Relaxed structures: Fm-3m CdF2(111) on C2/c PrNbO4(22-1)

4 cells of CdF2(111) on 1 of PrNbO4(22-1), with [1-21] along [1-10]; the film is strained by +4.1% and +1.0% in the plane and −2.9% along its normal. The learned potential PET-MAD placed the film on the substrate, for up to three pairs of terminations. DFT then relaxed up to 6 Å on each side of the interface, with the rest of the substrate held and the rest of the film rigid, and the same atoms of each slab alone.

The interface (24 Cd, 48 F, 12 Nb, 48 O and 12 Pr atoms), relaxed in r2SCAN+rVV10:
144
Lattice="6.7587 0 0 -0.2371 7.7992 0 0 0 50.4" pbc="T T F"
O 1.024 5.948 7.205
O 6.236 0.708 8.119
O 3.725 6.45 8.275
O 3.684 1.978 8.422
Nb 4.603 0.342 8.822
Pr 1.321 2.09 8.894
Pr 4.596 4.276 8.94
Nb 1.404 6.051 8.896
O 2.259 4.345 9.295
O 2.063 0.057 9.593
O 6.432 5.659 9.617
O 6.093 2.661 10.2
O 4.817 0.06 10.653
O 1.886 2.532 11.241
O 4.188 4.614 11.213
O 1.674 5.933 11.601
Nb 2.47 4.254 11.872
Pr 5.967 6.246 11.927
Pr 2.824 0.371 12.014
Nb 6.274 2.349 12.033
O 0.345 0.68 12.439
O 0.118 4.041 12.647
O 4.556 2.078 12.655
O 3.992 6.656 13.356
O 2.687 4.024 13.7
O 2.359 0.855 14.362
O -0.17 6.603 14.364
O 6.551 2.219 14.629
Nb 0.633 0.533 14.947
Pr 4.095 2.487 15.038
Pr 0.732 4.439 15.086
Nb 4.194 6.393 15.177
O 5.034 4.707 15.495
O 4.997 0.323 15.761
O 2.468 6.071 15.763
O 2.14 2.902 16.424
O 0.835 0.27 16.768
O 4.736 2.849 17.432
O 0.27 4.9 17.43
O 4.462 6.264 17.697
Nb 5.302 4.578 18.015
Pr 2.006 6.532 18.106
Pr 5.639 0.685 18.155
Nb 2.342 2.639 18.246
O 3.182 0.953 18.563
O 0.616 2.317 18.831
O 2.908 4.368 18.829
O 0.051 6.947 19.493
O 5.505 4.315 19.836
O 5.19 1.15 20.501
O 2.663 6.897 20.508
O 2.616 2.504 20.777
Nb 3.467 0.824 21.088
Pr 0.158 2.791 21.191
Pr 3.548 4.716 21.247
Nb 0.279 6.668 21.299
O 1.115 4.992 21.547
O 1.063 0.606 21.905
O 5.314 6.336 21.904
O 4.97 3.183 22.622
O 3.694 0.577 22.907
O 0.878 3.187 23.614
O 3.097 5.204 23.616
O 0.56 6.525 23.873
Pr 1.701 1.018 24.242
Pr 4.891 6.761 24.223
Nb 1.406 4.876 24.318
Nb 5.109 2.889 24.451
O 6 1.224 24.772
O 3.363 2.651 25.028
O 5.804 4.567 25.019
F 2.932 7.347 25.395
O 1.654 4.845 26.165
F 1.504 1.089 26.605
F 5.174 6.743 26.622
F 5.217 2.814 26.852
Cd 2.873 2.89 27.269
Cd 6.276 4.801 27.305
Cd 6.204 0.906 27.369
Cd 2.701 6.633 27.436
F 3.935 0.808 28.026
F 3.882 4.827 28.026
F 0.754 3.031 28.134
F 0.564 6.746 28.105
F 6.283 0.906 29.586
F 2.952 2.822 29.599
F 6.15 4.816 29.601
F 2.769 6.7 29.697
Cd 4.047 0.892 30.328
Cd 0.637 2.836 30.342
Cd 3.961 4.763 30.338
Cd 0.493 6.723 30.359
F 1.791 0.889 31.061
F 5.155 2.832 31.081
F 1.685 4.751 31.065
F 5.028 6.752 31.076
F 4.072 0.848 32.606
F 0.633 2.798 32.606
F 3.953 4.748 32.606
F 0.515 6.697 32.606
Cd 1.82 0.852 33.342
Cd 5.14 2.801 33.342
Cd 1.701 4.751 33.342
Cd 5.021 6.701 33.342
F 6.326 0.856 34.078
F 2.887 2.805 34.078
F 6.207 4.755 34.078
F 2.768 6.705 34.078
F 1.819 0.848 35.621
F 5.139 2.798 35.621
F 1.7 4.748 35.621
F 5.02 6.697 35.621
Cd 6.325 0.852 36.357
Cd 2.887 2.801 36.357
Cd 6.207 4.751 36.357
Cd 2.768 6.701 36.357
F 4.073 0.856 37.093
F 0.634 2.805 37.093
F 3.954 4.755 37.093
F 0.516 6.705 37.093
F 6.326 0.825 38.623
F 2.887 2.774 38.623
F 6.207 4.724 38.623
F 2.768 6.674 38.623
Cd 4.073 0.82 39.365
Cd 0.634 2.77 39.365
Cd 3.954 4.72 39.365
Cd 0.516 6.67 39.365
F 1.821 0.818 40.084
F 5.141 2.768 40.084
F 1.702 4.718 40.084
F 5.022 6.668 40.084
F 4.071 0.789 41.627
F 0.633 2.739 41.627
F 3.953 4.688 41.627
F 0.514 6.638 41.627
Cd 1.816 0.786 42.376
Cd 5.136 2.736 42.376
Cd 1.698 4.686 42.376
Cd 5.018 6.635 42.376
F 6.329 0.755 43.098
F 2.891 2.705 43.098
F 6.211 4.655 43.098
F 2.772 6.605 43.098

The strained slab of Fm-3m CdF2(111) alone (24 Cd and 48 F atoms), relaxed in r2SCAN+rVV10:
72
Lattice="6.7587 0 0 -0.2371 7.7992 0 0 0 30.24" pbc="T T F"
F 1.853 0.972 6.887
F 5.174 2.923 6.887
F 1.735 4.873 6.888
F 5.055 6.822 6.888
Cd 6.365 0.942 7.611
Cd 2.927 2.891 7.611
Cd 6.247 4.841 7.611
Cd 2.808 6.791 7.611
F 4.11 0.943 8.335
F 0.672 2.892 8.335
F 3.991 4.842 8.335
F 0.553 6.792 8.335
F 6.363 0.914 9.885
F 2.925 2.862 9.885
F 6.244 4.812 9.886
F 2.805 6.762 9.885
Cd 4.111 0.91 10.61
Cd 0.672 2.86 10.61
Cd 3.992 4.81 10.61
Cd 0.553 6.76 10.61
F 1.859 0.907 11.338
F 5.178 2.857 11.338
F 1.74 4.808 11.338
F 5.059 6.756 11.338
F 4.11 0.874 12.876
F 0.672 2.824 12.876
F 3.992 4.774 12.876
F 0.553 6.723 12.876
Cd 1.858 0.877 13.612
Cd 5.178 2.827 13.612
Cd 1.74 4.777 13.612
Cd 5.06 6.727 13.612
F 6.364 0.881 14.348
F 2.925 2.831 14.348
F 6.246 4.781 14.348
F 2.807 6.731 14.348
F 1.857 0.874 15.89
F 5.177 2.824 15.89
F 1.739 4.774 15.89
F 5.059 6.723 15.89
Cd 6.364 0.877 16.626
Cd 2.925 2.827 16.626
Cd 6.245 4.777 16.626
Cd 2.807 6.727 16.626
F 4.111 0.881 17.362
F 0.673 2.831 17.362
F 3.993 4.781 17.362
F 0.554 6.731 17.362
F 6.364 0.85 18.893
F 2.925 2.8 18.893
F 6.246 4.75 18.893
F 2.807 6.7 18.893
Cd 4.111 0.846 19.634
Cd 0.673 2.796 19.634
Cd 3.993 4.746 19.634
Cd 0.554 6.696 19.634
F 1.859 0.844 20.353
F 5.179 2.794 20.353
F 1.741 4.744 20.353
F 5.061 6.693 20.353
F 4.11 0.815 21.896
F 0.671 2.764 21.896
F 3.991 4.714 21.896
F 0.553 6.664 21.896
Cd 1.855 0.812 22.646
Cd 5.175 2.761 22.646
Cd 1.736 4.711 22.646
Cd 5.056 6.661 22.646
F 6.368 0.781 23.368
F 2.929 2.731 23.368
F 6.249 4.681 23.368
F 2.811 6.63 23.368
